Relaxed structures from a DFT study of B on Mg's site in MgO (Fm-3m)

They can include metastable forms and reference structures, such as a clean host or a free molecule. Learned potentials proposed many of the starting structures, and made any amorphous part.

A periodic cell (BMg79O80, charge +1), relaxed in HSE06:
160
Lattice="4.2019 8.4039 -8.4039 8.4039 8.4039 4.2019 8.4039 -8.4039 4.2019" pbc="T T T"
Mg 4.124 6.305 -6.258
O 6.256 6.31 -6.348
Mg 6.307 8.404 -6.292
Mg 8.409 10.505 -6.29
O 12.285 14.791 -4.286
O 8.444 2.063 -4.212
O 12.583 2.104 -4.207
Mg 10.502 2.213 -4.203
O 2.104 4.19 -4.179
Mg 4.19 4.203 -4.203
O 6.304 4.198 -4.213
Mg 8.391 4.212 -4.211
O 10.498 4.224 -4.204
O 4.213 6.305 -4.182
Mg 6.291 6.303 -4.213
O 8.39 6.303 -4.215
Mg 10.504 6.313 -4.207
O 12.604 6.305 -4.201
O 6.293 8.401 -4.211
Mg 8.398 8.406 -4.207
O 10.5 8.394 -4.203
O 8.387 10.487 -4.207
Mg 10.491 10.471 -4.189
O 10.505 12.471 -4.203
Mg 12.529 12.557 -4.204
Mg 10.495 12.657 -2.152
Mg 10.506 -0.075 -2.054
O 8.429 -0.004 -2.127
O 12.598 -0.004 -2.129
O 2.102 2.1 -2.087
Mg 4.21 2.108 -2.101
O 6.313 2.106 -2.1
Mg 8.411 2.081 -2.111
O 10.509 2.061 -2.145
Mg 12.602 2.107 -2.088
O 14.703 2.1 -2.115
O 4.215 4.207 -2.085
Mg 6.305 4.193 -2.114
O 8.404 4.197 -2.108
Mg 10.501 4.21 -2.098
O 12.593 4.198 -2.104
Mg 14.707 4.205 -2.086
O 6.308 6.302 -2.119
Mg 8.409 6.305 -2.124
O 10.496 6.303 -2.101
Mg 12.603 6.306 -2.105
O 14.686 6.306 -2.11
O 8.398 8.399 -2.102
Mg 10.504 8.408 -2.102
O 12.599 8.403 -2.099
Mg 14.689 8.406 -2.101
Mg 8.412 10.518 -2.115
O 10.503 10.489 -2.086
Mg 12.59 10.506 -2.102
O 14.704 10.511 -2.104
Mg 16.789 10.515 -2.099
O 12.598 12.629 -2.125
Mg 14.684 12.614 -2.112
Mg 16.762 6.306 -2.025
B 19.44 6.835 -0.532
Mg 6.305 6.303 -0.107
O 18.992 8.085 -0.085
Mg 6.322 -2.1 -0.011
O 8.395 -2.1 0.019
Mg 10.492 -2.115 0.033
O 2.101 -0.019 -0.006
Mg 4.227 0.011 0
O 6.312 0.003 -0.008
Mg 8.407 -0.014 0
O 10.509 0.011 0.023
Mg 12.603 0.001 0.012
Mg 0.104 0.107 0.017
Mg 2.132 2.131 0.004
O 4.211 2.108 0.005
Mg 6.311 2.099 0.005
O 8.409 2.1 -0.006
Mg 10.502 2.09 0.001
O 12.597 2.095 -0.004
Mg 14.713 2.112 -0.002
Mg 4.218 4.214 0.021
O 6.316 4.244 0.042
Mg 8.4 4.183 -0.008
O 10.496 4.201 -0.002
Mg 12.604 4.195 0.002
O 14.686 4.187 -0.004
Mg 16.859 4.252 0.008
O 8.383 6.307 0
Mg 10.526 6.303 -0.023
O 12.592 6.301 0.003
Mg 14.676 6.29 0.011
O 16.674 6.304 -0.001
Mg 16.76 8.33 -0.003
Mg 8.418 8.423 -0.022
O 10.5 8.397 0.007
Mg 12.604 8.413 -0.002
O 14.686 8.42 -0.004
Mg 10.507 10.521 -0.011
O 12.605 10.513 0.001
Mg 14.702 10.501 -0.004
Mg 8.507 6.285 1.997
Mg 16.86 6.294 2.049
Mg 6.306 -4.178 2.088
O 8.404 -4.201 2.11
Mg 10.513 -4.199 2.107
Mg 4.212 -2.097 2.102
O 6.3 -2.099 2.101
Mg 8.404 -2.098 2.105
O 10.517 -2.102 2.124
Mg 12.604 -2.101 2.098
O 4.196 -0.006 2.093
Mg 6.307 -0.005 2.097
O 8.408 -0.004 2.104
Mg 10.504 0 2.109
O 12.612 -0.001 2.112
Mg 14.708 0.012 2.08
O 6.309 2.079 2.087
Mg 8.405 2.082 2.102
O 10.504 2.107 2.109
Mg 12.605 2.102 2.1
O 14.703 2.099 2.103
O 4.227 4.225 2.107
O 8.399 4.226 2.105
Mg 10.508 4.186 2.106
O 12.597 4.202 2.107
Mg 14.717 4.212 2.089
O 16.806 4.201 2.102
O 10.502 6.307 2.123
Mg 12.624 6.303 2.097
O 14.693 6.305 2.111
O 8.398 8.401 2.106
Mg 10.526 8.422 2.088
O 12.604 8.408 2.105
Mg 14.712 8.395 2.099
Mg 6.306 4.152 2.176
O 18.908 6.303 2.235
O 6.387 6.388 2.421
Mg 8.414 -4.179 4.204
O 10.513 -4.197 4.212
Mg 10.508 -2.099 4.214
O 12.655 -2.093 4.25
Mg 8.404 -0.004 4.203
O 10.514 -0.003 4.209
Mg 12.593 -0.001 4.2
O 14.712 -0.019 4.204
O 8.416 2.08 4.2
Mg 10.495 2.101 4.205
O 12.606 2.105 4.21
Mg 14.71 2.13 4.174
O 16.799 2.1 4.206
O 10.462 4.245 4.196
Mg 12.616 4.199 4.2
O 14.708 4.199 4.204
Mg 16.82 4.216 4.192
Mg 10.611 6.303 4.203
O 12.622 6.304 4.204
Mg 14.689 0.108 6.2
O 12.631 -0.001 6.309
O 14.709 2.104 6.325
Mg 16.824 2.127 6.288
O 12.597 4.206 6.298

A periodic cell (BMg79O80, net moment 1 μB), relaxed in HSE06:
160
Lattice="4.2019 8.4039 -8.4039 8.4039 8.4039 4.2019 8.4039 -8.4039 4.2019" pbc="T T T"
O 8.409 4.201 -6.287
Mg 4.198 6.289 -6.298
O 6.3 6.307 -6.294
Mg 8.401 6.303 -6.301
Mg 6.296 8.394 -6.297
O 8.389 8.402 -6.297
O 8.447 2.107 -4.155
Mg 10.516 2.109 -4.249
Mg 4.205 4.194 -4.199
O 6.311 4.197 -4.194
Mg 8.398 4.201 -4.194
O 10.512 4.198 -4.202
O 4.218 6.275 -4.202
Mg 6.29 6.306 -4.198
O 8.399 6.308 -4.195
Mg 10.508 6.325 -4.222
O 6.261 8.44 -4.206
Mg 8.403 8.404 -4.204
O 10.501 8.402 -4.201
O 8.401 10.505 -4.198
Mg 10.516 10.503 -4.213
O 12.589 10.504 -4.173
O 10.509 12.604 -4.209
Mg 12.602 16.794 -4.2
Mg 12.673 2.116 -2.169
Mg 10.519 4.274 -2.169
Mg 6.305 0.004 -2.082
O 8.426 0.02 -2.091
O 12.603 0.015 -2.099
O 2.092 2.095 -2.103
Mg 4.196 2.099 -2.106
O 6.275 2.101 -2.115
O 14.705 2.106 -2.093
O 4.196 4.198 -2.101
Mg 6.291 4.2 -2.096
O 8.42 4.203 -2.096
O 12.633 4.233 -2.129
Mg 14.724 4.223 -2.116
O 16.805 4.208 -2.098
O 6.299 6.309 -2.103
Mg 8.391 6.304 -2.098
O 10.508 6.309 -2.094
Mg 12.624 6.326 -2.119
O 14.717 6.309 -2.09
O 8.393 8.405 -2.104
Mg 10.505 8.416 -2.111
O 12.606 8.405 -2.091
Mg 14.717 8.403 -2.09
O 16.823 8.409 -2.081
Mg 8.401 10.505 -2.103
O 10.495 10.502 -2.098
Mg 12.601 10.504 -2.094
O 14.718 10.503 -2.07
Mg 16.816 10.505 -2.091
Mg 10.506 12.597 -2.107
O 12.608 12.598 -2.095
Mg 14.707 12.608 -2.088
Mg 10.512 -0.019 -2.015
Mg 8.39 2.108 -2.013
O 10.611 2.209 -1.877
B 10.906 2.504 -0.402
O 12.38 2.208 -0.106
O 10.61 3.979 -0.106
Mg 10.493 -2.154 0.01
Mg 6.308 -2.093 0
O 8.381 -2.129 -0.003
O 10.504 -0.196 0
O 2.092 -0.007 -0.004
Mg 4.194 -0.013 0.003
O 6.271 -0.021 -0.001
Mg 12.519 -0.017 -0.006
Mg 8.466 0.063 0.007
Mg 2.112 2.099 -0.014
O 4.182 2.097 0.001
Mg 6.25 2.089 0.01
O 8.208 2.101 0
Mg 14.755 2.109 -0.005
Mg 8.386 4.117 -0.007
Mg 4.198 4.213 -0.003
O 6.275 4.222 -0.002
O 14.709 4.196 -0.006
Mg 16.822 4.209 0.001
Mg 12.674 4.273 -0.015
Mg 6.301 6.297 -0.003
O 8.436 6.267 -0.008
O 12.598 6.308 -0.006
Mg 14.729 6.322 0.006
O 16.816 6.309 0.007
Mg 18.916 6.301 0.009
Mg 10.51 6.356 -0.009
Mg 8.394 8.403 -0.007
O 10.498 8.409 -0.003
Mg 12.613 8.414 0.003
O 14.716 8.406 0.012
Mg 16.826 8.415 0.027
O 18.921 8.438 0.041
Mg 10.499 10.505 -0.004
O 12.599 10.501 0
Mg 14.714 10.504 0.018
O 10.499 12.586 0
Mg 10.498 0.064 2.038
Mg 8.467 2.094 2.037
Mg 6.304 -4.193 2.091
O 8.4 -4.208 2.1
Mg 10.504 -4.202 2.103
O 6.298 -2.102 2.104
Mg 8.414 -2.086 2.085
O 10.504 -2.125 2.119
Mg 12.589 -2.097 2.096
Mg 6.31 0.012 2.088
O 8.403 0.003 2.099
O 12.597 0.022 2.08
Mg 14.681 0.009 2.09
Mg 4.206 2.101 2.103
O 6.275 2.101 2.118
Mg 12.518 2.107 2.116
O 14.663 2.106 2.065
Mg 10.51 4.115 2.117
Mg 6.308 4.189 2.096
O 8.426 4.194 2.079
O 12.601 4.199 2.082
Mg 14.702 4.2 2.107
O 16.799 4.192 2.096
O 6.312 6.307 2.105
Mg 8.412 6.279 2.091
O 10.508 6.263 2.064
Mg 12.601 6.299 2.108
O 14.704 6.301 2.092
Mg 16.815 6.304 2.118
O 18.912 6.273 2.084
O 8.404 8.395 2.097
Mg 10.5 8.4 2.1
O 12.591 8.396 2.098
O 10.505 2.101 2.298
O 8.398 -6.299 4.2
Mg 8.421 -4.179 4.183
O 10.508 -4.205 4.201
O 8.4 -2.092 4.197
Mg 10.509 -2.082 4.189
O 12.607 -2.09 4.202
Mg 8.417 0.016 4.19
O 10.509 -0.015 4.234
Mg 12.593 0.006 4.201
O 14.708 -0.005 4.196
O 12.624 2.101 4.233
Mg 14.691 2.099 4.195
O 16.793 2.096 4.194
Mg 8.41 4.183 4.201
O 10.507 4.216 4.233
Mg 12.6 4.196 4.211
O 14.696 4.196 4.198
Mg 16.797 4.198 4.199
O 8.408 6.298 4.197
Mg 10.501 6.286 4.202
O 12.595 6.293 4.201
Mg 10.496 2.09 4.257
Mg 12.615 -2.093 6.305
Mg 14.71 -0.005 6.301
O 14.715 2.1 6.304
Mg 16.809 2.1 6.291

A periodic cell (BMg79O80, charge -1), relaxed in HSE06:
160
Lattice="4.2019 8.4039 -8.4039 8.4039 8.4039 4.2019 8.4039 -8.4039 4.2019" pbc="T T T"
O 8.407 4.212 -6.297
Mg 4.192 6.282 -6.314
O 6.3 6.31 -6.294
Mg 8.406 6.31 -6.299
Mg 6.289 8.402 -6.299
O 8.388 8.409 -6.294
Mg 8.403 10.505 -6.301
Mg 10.496 2.101 -4.272
O 8.398 2.101 -4.225
Mg 4.216 4.183 -4.198
O 6.316 4.197 -4.196
Mg 8.422 4.193 -4.19
O 10.512 4.229 -4.232
O 4.23 6.244 -4.2
Mg 6.313 6.283 -4.194
O 8.398 6.31 -4.199
Mg 10.508 6.308 -4.203
O 6.269 8.418 -4.198
Mg 8.407 8.399 -4.203
O 10.504 8.41 -4.211
O 8.393 10.505 -4.198
Mg 10.518 10.505 -4.22
O 12.591 10.505 -4.178
O 10.504 12.599 -4.211
O 10.534 2.101 -2.33
Mg 12.568 2.101 -2.229
Mg 6.32 0.017 -2.084
O 8.42 0.001 -2.097
Mg 10.512 0.044 -2.054
O 12.607 0.001 -2.096
O 2.105 2.101 -2.109
Mg 4.206 2.101 -2.103
O 6.284 2.101 -2.116
O 14.672 2.101 -2.081
O 4.199 4.191 -2.096
Mg 6.32 4.185 -2.084
O 8.42 4.202 -2.097
Mg 10.512 4.158 -2.054
O 12.607 4.201 -2.096
Mg 14.693 4.204 -2.097
O 16.792 4.197 -2.092
O 6.302 6.3 -2.103
Mg 8.415 6.296 -2.09
O 10.509 6.34 -2.124
Mg 12.596 6.324 -2.112
O 14.704 6.296 -2.092
Mg 16.809 6.296 -2.097
O 8.392 8.415 -2.109
Mg 10.506 8.415 -2.117
O 12.608 8.414 -2.099
Mg 14.711 8.397 -2.09
O 16.811 8.394 -2.095
Mg 8.401 10.505 -2.101
O 10.495 10.505 -2.104
Mg 12.602 10.505 -2.098
O 14.706 10.505 -2.082
Mg 16.809 10.505 -2.09
Mg 10.506 12.595 -2.117
O 12.608 12.596 -2.099
Mg 14.711 12.613 -2.09
Mg 8.485 2.101 -2.031
Mg 10.492 -2.178 -0.001
Mg 6.313 -2.085 -0.001
O 8.388 -2.13 -0.004
O 10.532 -0.234 -0.001
Mg 12.569 -0.134 0.001
O 2.096 0.006 0.009
Mg 4.2 -0.002 0.006
O 6.28 -0.014 0.001
Mg 8.483 0.069 -0.001
Mg 2.104 2.101 -0.009
O 4.183 2.101 0.008
Mg 6.277 2.101 0.001
O 8.231 2.101 0
B 11.189 2.101 0.001
O 12.531 2.102 0.003
Mg 14.749 2.101 0.004
Mg 8.483 4.132 -0.001
Mg 4.2 4.204 0.006
O 6.28 4.217 0.001
O 14.673 4.188 0.004
Mg 16.811 4.207 -0.001
Mg 12.569 4.336 0.001
O 10.533 4.435 0
Mg 6.313 6.287 -0.001
O 8.388 6.332 -0.004
Mg 14.717 6.323 0.007
O 16.802 6.296 0.002
Mg 18.912 6.298 -0.001
Mg 10.492 6.379 -0.001
O 12.634 6.361 0.002
Mg 8.39 8.407 -0.005
O 10.501 8.429 -0.004
Mg 12.619 8.422 0.004
O 14.72 8.409 0.006
Mg 16.826 8.413 0.012
O 18.916 8.377 -0.03
Mg 10.504 10.505 -0.004
O 12.605 10.505 -0.003
Mg 14.728 10.505 0.015
O 10.501 12.581 -0.004
Mg 8.484 2.101 2.029
Mg 6.303 -4.184 2.095
O 8.404 -4.203 2.091
Mg 10.503 -4.209 2.109
O 6.304 -2.088 2.098
Mg 8.416 -2.088 2.086
O 10.51 -2.135 2.122
Mg 12.599 -2.123 2.113
Mg 6.318 0.016 2.087
O 8.42 0.004 2.096
Mg 10.512 0.045 2.053
O 12.608 0 2.098
Mg 14.694 -0.006 2.102
O 6.278 2.101 2.116
O 14.672 2.101 2.089
Mg 6.318 4.186 2.087
O 8.42 4.198 2.096
Mg 10.512 4.157 2.054
O 12.608 4.202 2.098
Mg 14.694 4.208 2.102
O 16.796 4.191 2.093
O 6.304 6.29 2.098
Mg 8.416 6.29 2.086
O 10.511 6.337 2.122
Mg 12.599 6.325 2.113
O 14.706 6.306 2.099
Mg 16.819 6.31 2.112
O 18.912 6.265 2.078
O 8.404 8.405 2.091
Mg 10.503 8.411 2.109
O 12.603 8.415 2.106
Mg 12.568 2.101 2.231
O 10.533 2.101 2.33
O 8.433 -6.303 4.15
Mg 8.393 -4.187 4.186
O 10.5 -4.208 4.211
O 8.407 -2.095 4.198
Mg 10.502 -2.097 4.2
O 12.605 -2.105 4.208
Mg 8.418 0.014 4.19
O 10.511 -0.022 4.234
Mg 12.595 -0.015 4.218
O 14.697 0.002 4.199
Mg 14.704 2.101 4.214
O 16.797 2.101 4.193
Mg 8.418 4.188 4.19
O 10.511 4.224 4.234
Mg 12.595 4.217 4.218
O 14.697 4.2 4.199
Mg 16.794 4.199 4.197
O 8.407 6.297 4.198
Mg 10.502 6.299 4.2
O 12.605 6.307 4.208
Mg 8.393 8.389 4.186
Mg 10.491 2.101 4.274
O 12.63 2.101 4.255
Mg 14.707 -0.018 6.297
O 14.715 2.101 6.29
Mg 16.813 2.101 6.29

A periodic cell (BMg79O80, charge +1), relaxed in DD-r2SCAN (33.3% exact exchange):
160
Lattice="4.1658 8.3316 -8.3316 8.3316 8.3316 4.1658 8.3316 -8.3316 4.1658" pbc="T T T"
O 6.202 6.253 -6.291
Mg 4.089 6.248 -6.204
Mg 6.252 8.33 -6.236
Mg 8.335 10.413 -6.234
O 8.369 2.043 -4.173
O 12.475 2.083 -4.169
Mg 10.411 2.186 -4.165
Mg 4.153 4.164 -4.165
O 6.248 4.16 -4.174
Mg 8.318 4.173 -4.172
O 10.407 4.184 -4.166
Mg 6.236 6.246 -4.175
O 8.317 6.247 -4.177
O 12.494 6.248 -4.163
Mg 10.413 6.256 -4.169
O 6.238 8.327 -4.173
Mg 8.325 8.331 -4.168
O 10.408 8.319 -4.165
Mg 12.496 8.325 -4.163
O 8.315 10.396 -4.169
Mg 10.4 10.38 -4.152
O 10.414 12.368 -4.166
Mg 12.422 12.448 -4.165
O 12.182 14.661 -4.247
O 2.084 4.153 -4.143
O 4.174 6.248 -4.145
O 8.354 -0.006 -2.105
O 12.489 -0.006 -2.109
O 10.417 2.041 -2.124
O 2.082 2.079 -2.068
Mg 4.173 2.087 -2.081
O 6.257 2.086 -2.08
Mg 8.337 2.061 -2.09
Mg 12.493 2.087 -2.068
O 14.575 2.079 -2.094
O 4.177 4.169 -2.066
Mg 6.249 4.155 -2.093
O 8.331 4.158 -2.088
Mg 10.41 4.171 -2.079
O 12.484 4.159 -2.084
Mg 14.579 4.167 -2.067
O 6.252 6.245 -2.098
Mg 8.335 6.248 -2.104
O 10.405 6.246 -2.081
Mg 12.493 6.249 -2.085
O 14.559 6.25 -2.089
O 8.325 8.325 -2.082
Mg 10.413 8.333 -2.083
O 12.49 8.328 -2.08
Mg 14.563 8.332 -2.081
Mg 8.338 10.425 -2.095
O 10.411 10.398 -2.067
Mg 12.481 10.414 -2.082
O 14.577 10.418 -2.084
Mg 16.644 10.422 -2.079
Mg 10.404 12.544 -2.131
O 12.489 12.518 -2.104
Mg 14.557 12.502 -2.091
O 16.653 12.499 -2.085
Mg 10.413 -0.075 -2.036
Mg 16.618 6.248 -2.008
B 19.265 6.768 -0.519
Mg 6.249 6.247 -0.099
O 18.826 8.018 -0.081
Mg 6.265 -2.084 -0.009
O 8.323 -2.084 0.019
Mg 10.401 -2.098 0.034
O 2.081 -0.02 -0.004
Mg 4.188 0.008 0.002
O 6.255 0.001 -0.006
Mg 8.333 -0.016 0.002
O 10.418 0.008 0.023
Mg 12.494 -0.002 0.013
Mg 0.1 0.103 0.018
Mg 2.111 2.109 0.006
O 4.173 2.087 0.006
Mg 6.255 2.079 0.006
O 8.335 2.08 -0.003
Mg 10.411 2.07 0.003
O 12.487 2.075 -0.002
Mg 14.585 2.091 0
Mg 8.327 4.146 -0.006
Mg 4.179 4.174 0.022
O 6.259 4.204 0.043
O 10.404 4.163 -0.001
Mg 12.494 4.157 0.004
O 14.559 4.15 -0.002
Mg 16.711 4.212 0.01
Mg 10.434 6.247 -0.021
O 12.483 6.245 0.005
Mg 14.55 6.235 0.012
O 16.536 6.248 0
O 8.311 6.25 0.001
Mg 8.344 8.348 -0.02
O 10.408 8.323 0.009
Mg 12.495 8.338 0
O 14.559 8.344 -0.002
Mg 16.616 8.258 0
Mg 10.415 10.428 -0.009
O 12.495 10.42 0.003
Mg 14.575 10.409 -0.002
Mg 8.431 6.229 1.983
Mg 16.712 6.238 2.034
O 8.33 -4.167 2.093
Mg 10.421 -4.165 2.091
Mg 6.25 -4.145 2.073
Mg 4.174 -2.082 2.085
O 6.245 -2.083 2.085
Mg 8.33 -2.082 2.088
O 10.425 -2.086 2.107
Mg 12.494 -2.085 2.082
O 4.159 -0.008 2.077
Mg 6.252 -0.007 2.081
O 8.335 -0.006 2.088
Mg 10.413 -0.002 2.092
O 12.502 -0.004 2.096
Mg 14.58 0.009 2.065
O 6.253 2.06 2.072
Mg 8.331 2.063 2.085
O 10.412 2.086 2.092
Mg 12.495 2.082 2.084
O 14.575 2.079 2.086
Mg 10.417 4.148 2.088
O 4.187 4.185 2.09
O 8.326 4.188 2.088
O 12.487 4.164 2.09
Mg 14.589 4.173 2.073
O 16.66 4.162 2.086
Mg 12.513 6.247 2.081
O 14.567 6.248 2.094
O 10.41 6.251 2.106
O 8.324 8.326 2.091
Mg 10.434 8.347 2.072
O 12.495 8.333 2.088
Mg 14.584 8.321 2.083
Mg 6.25 4.116 2.158
O 18.745 6.247 2.211
O 6.33 6.33 2.397
Mg 14.582 2.109 4.141
O 10.421 -4.164 4.177
Mg 8.34 -4.146 4.17
Mg 10.416 -2.083 4.179
O 12.543 -2.077 4.214
O 10.422 -0.005 4.175
Mg 12.483 -0.002 4.165
O 14.584 -0.02 4.17
O 8.341 2.061 4.166
Mg 10.404 2.081 4.17
O 12.496 2.084 4.175
O 16.654 2.079 4.172
O 10.371 4.205 4.162
Mg 12.505 4.161 4.165
O 14.579 4.161 4.17
Mg 16.673 4.177 4.158
Mg 10.514 6.247 4.168
O 12.511 6.247 4.169
Mg 14.561 0.103 6.149
Mg 16.677 2.106 6.236
O 12.521 -0.003 6.257
O 14.581 2.084 6.271

A periodic cell (BMg79O80, net moment 1 μB), relaxed in DD-r2SCAN (33.3% exact exchange):
160
Lattice="4.1658 8.3316 -8.3316 8.3316 8.3316 4.1658 8.3316 -8.3316 4.1658" pbc="T T T"
O 8.337 4.165 -6.233
Mg 4.162 6.236 -6.244
Mg 8.329 6.249 -6.247
O 6.246 6.253 -6.24
Mg 6.242 8.322 -6.244
O 8.318 8.33 -6.243
Mg 8.335 10.415 -6.246
Mg 10.426 2.091 -4.206
Mg 4.169 4.159 -4.163
O 6.257 4.162 -4.158
Mg 8.326 4.166 -4.158
O 10.422 4.163 -4.166
O 4.181 6.222 -4.166
Mg 6.236 6.252 -4.162
O 8.327 6.254 -4.159
Mg 10.417 6.271 -4.185
Mg 8.33 8.333 -4.167
O 10.41 8.33 -4.165
O 6.208 8.366 -4.17
O 8.328 10.415 -4.163
Mg 10.425 10.413 -4.176
O 10.418 12.496 -4.172
Mg 12.494 16.65 -4.164
O 8.373 2.09 -4.12
O 12.481 10.414 -4.138
Mg 6.251 0.005 -2.065
O 8.353 0.019 -2.074
O 12.495 0.016 -2.081
O 2.074 2.077 -2.085
Mg 4.159 2.081 -2.088
O 6.222 2.084 -2.095
Mg 12.564 2.097 -2.15
O 14.579 2.088 -2.075
O 4.16 4.162 -2.083
Mg 6.238 4.164 -2.078
O 8.349 4.167 -2.079
Mg 10.428 4.237 -2.15
O 12.523 4.195 -2.109
Mg 14.597 4.186 -2.098
O 16.66 4.172 -2.081
O 6.245 6.255 -2.084
Mg 8.319 6.25 -2.081
O 10.418 6.255 -2.076
Mg 12.515 6.271 -2.101
O 14.59 6.255 -2.073
O 8.32 8.333 -2.086
Mg 10.414 8.343 -2.092
O 12.498 8.333 -2.074
Mg 14.59 8.332 -2.072
O 16.677 8.337 -2.063
Mg 8.328 10.415 -2.086
O 10.405 10.411 -2.08
Mg 12.493 10.414 -2.076
O 14.591 10.413 -2.053
Mg 16.671 10.415 -2.072
Mg 10.415 12.489 -2.089
O 12.499 12.49 -2.077
Mg 14.58 12.5 -2.071
Mg 10.421 -0.017 -1.999
Mg 8.318 2.089 -1.998
O 10.52 2.19 -1.873
B 10.81 2.48 -0.395
O 12.286 2.189 -0.105
O 10.519 3.958 -0.105
Mg 6.253 -2.075 0.001
O 8.31 -2.109 -0.003
Mg 10.404 -2.134 0.01
O 10.415 -0.189 -0.001
O 2.074 -0.007 -0.004
Mg 4.159 -0.012 0.003
O 6.219 -0.02 -0.001
Mg 12.413 -0.016 -0.005
Mg 8.392 0.061 0.007
Mg 2.093 2.082 -0.014
O 4.146 2.08 0.001
Mg 6.198 2.072 0.01
O 8.141 2.084 0
Mg 14.62 2.091 -0.005
Mg 8.315 4.084 -0.006
Mg 4.162 4.177 -0.003
O 6.222 4.185 -0.002
Mg 12.564 4.236 -0.014
O 14.582 4.161 -0.006
Mg 16.676 4.173 0.001
Mg 6.247 6.243 -0.002
O 8.363 6.214 -0.007
Mg 18.752 6.247 0.009
Mg 10.42 6.294 -0.009
O 12.49 6.253 -0.006
Mg 14.602 6.268 0.006
O 16.671 6.255 0.007
Mg 8.323 8.33 -0.006
O 10.408 8.335 -0.003
Mg 12.503 8.341 0.003
O 14.589 8.334 0.011
Mg 16.68 8.342 0.025
O 18.758 8.364 0.039
Mg 10.409 10.414 -0.003
O 12.491 10.411 0.001
Mg 14.587 10.414 0.018
O 10.408 12.479 0
Mg 10.407 0.062 2.022
Mg 8.392 2.076 2.022
O 14.538 2.088 2.049
O 10.418 6.21 2.048
Mg 6.25 -4.158 2.074
O 8.328 -4.171 2.082
Mg 10.414 -4.166 2.084
O 6.244 -2.083 2.086
Mg 8.341 -2.068 2.068
O 10.414 -2.105 2.1
Mg 12.481 -2.078 2.078
Mg 6.256 0.012 2.071
O 8.33 0.002 2.082
O 12.489 0.022 2.063
Mg 14.556 0.008 2.073
O 6.222 2.083 2.099
Mg 12.413 2.089 2.098
Mg 10.419 4.083 2.098
Mg 6.254 4.154 2.078
O 8.352 4.159 2.062
O 12.494 4.164 2.064
Mg 14.576 4.165 2.089
O 16.655 4.157 2.078
Mg 8.339 6.226 2.074
Mg 12.494 6.245 2.09
O 14.578 6.247 2.075
O 18.75 6.221 2.067
O 6.257 6.253 2.087
Mg 16.67 6.251 2.099
O 8.332 8.323 2.079
Mg 10.41 8.327 2.082
O 12.484 8.324 2.08
O 10.415 2.084 2.274
Mg 8.348 -4.144 4.147
O 8.327 -6.244 4.163
O 10.418 -4.168 4.165
O 8.328 -2.074 4.161
Mg 10.418 -2.064 4.154
O 12.498 -2.072 4.166
Mg 8.344 0.016 4.154
O 10.418 -0.013 4.196
Mg 12.485 0.006 4.165
O 14.581 -0.004 4.161
Mg 10.406 2.073 4.22
O 12.514 2.084 4.196
Mg 14.566 2.081 4.16
O 16.649 2.078 4.158
Mg 8.337 4.148 4.165
O 10.417 4.179 4.196
Mg 12.492 4.161 4.175
O 14.57 4.16 4.162
Mg 16.653 4.163 4.163
O 8.335 6.245 4.162
Mg 10.411 6.233 4.165
O 12.488 6.24 4.165
Mg 14.583 -0.004 6.248
Mg 16.664 2.082 6.237
Mg 12.506 -2.075 6.251
O 14.588 2.082 6.251
